Relaxed crystal structures

MgTi3O4 (Pm-3m), relaxed in r2SCAN+U:
{"group": "Pm-3m", "cell": {"a": 4.358}, "sites": [["Mg", "1a", 0, 0, 0], ["Ti", "3c", 0, 0.5, 0.5], ["O", "1b", 0.5, 0.5, 0.5], ["O", "3d", 0.5, 0, 0]]}

Ti3V10O16 (Pm-3n), relaxed in r2SCAN+U:
{"group": "Pm-3n", "cell": {"a": 8.398}, "sites": [["Ti", "6c", 0.25, 0, 0.5], ["V", "8e", 0.25, 0.25, 0.25], ["V", "12f", 0.2625, 0, 0], ["O", "2a", 0, 0, 0], ["O", "6b", 0, 0.5, 0.5], ["O", "24k", 0, 0.2572, 0.2449]]}

Ti3V10O16 (P1), relaxed in r2SCAN+U:
{"group": "P1", "cell": {"a": 6.046, "b": 6.06, "c": 10.356, "alpha": 90.06, "beta": 106.96, "gamma": 119.88}, "sites": [["Ti", "1a", 0, 0, 0], ["Ti", "1a", 0.2354, 0.6187, 0.8584], ["Ti", "1a", 0.6154, 0.3099, 0.9305], ["V", "1a", 0.101, 0.046, 0.6793], ["V", "1a", 0.1125, 0.8102, 0.4288], ["V", "1a", 0.1131, 0.5515, 0.1754], ["V", "1a", 0.12, 0.3242, 0.4353], ["V", "1a", 0.6001, 0.2967, 0.4233], ["V", "1a", 0.615, 0.054, 0.1764], ["V", "1a", 0.6163, 0.5655, 0.6809], ["V", "1a", 0.6181, 0.5761, 0.1795], ["V", "1a", 0.6208, 0.8253, 0.4326], ["V", "1a", 0.6216, 0.0668, 0.6844], ["O", "1a", 0.3599, 0.684, 0.0466], ["O", "1a", 0.3642, 0.1865, 0.5584], ["O", "1a", 0.3636, 0.4249, 0.8048], ["O", "1a", 0.3676, 0.9417, 0.8072], ["O", "1a", 0.3705, 0.9192, 0.3032], ["O", "1a", 0.3807, 0.1966, 0.0529], ["O", "1a", 0.3835, 0.704, 0.557], ["O", "1a", 0.386, 0.4683, 0.3131], ["O", "1a", 0.8402, 0.6832, 0.5449], ["O", "1a", 0.8528, 0.1718, 0.5531], ["O", "1a", 0.858, 0.433, 0.3], ["O", "1a", 0.8581, 0.4355, 0.811], ["O", "1a", 0.8594, 0.9412, 0.3093], ["O", "1a", 0.86, 0.1825, 0.0504], ["O", "1a", 0.8631, 0.6791, 0.0522], ["O", "1a", 0.8659, 0.9359, 0.8118]]}

Ti5V14O24 (P-3m1), relaxed in r2SCAN+U:
{"group": "P-3m1", "cell": {"a": 6.049, "c": 14.747}, "sites": [["Ti", "1a", 0, 0, 0], ["Ti", "2d", "1/3", "2/3", 0.7101], ["Ti", "2c", 0, 0, 0.3772], ["V", "3e", 0.5, 0, 0], ["V", "6i", 0.1645, 0.8355, 0.1696], ["V", "2d", "1/3", "2/3", 0.3346], ["V", "3f", 0.5, 0, 0.5], ["O", "6i", 0.8447, 0.1553, 0.0781], ["O", "2d", "1/3", "2/3", 0.085], ["O", "6i", 0.4987, 0.5013, 0.251], ["O", "2c", 0, 0, 0.252], ["O", "2d", "1/3", "2/3", 0.5844], ["O", "6i", 0.1669, 0.8331, 0.4177]]}
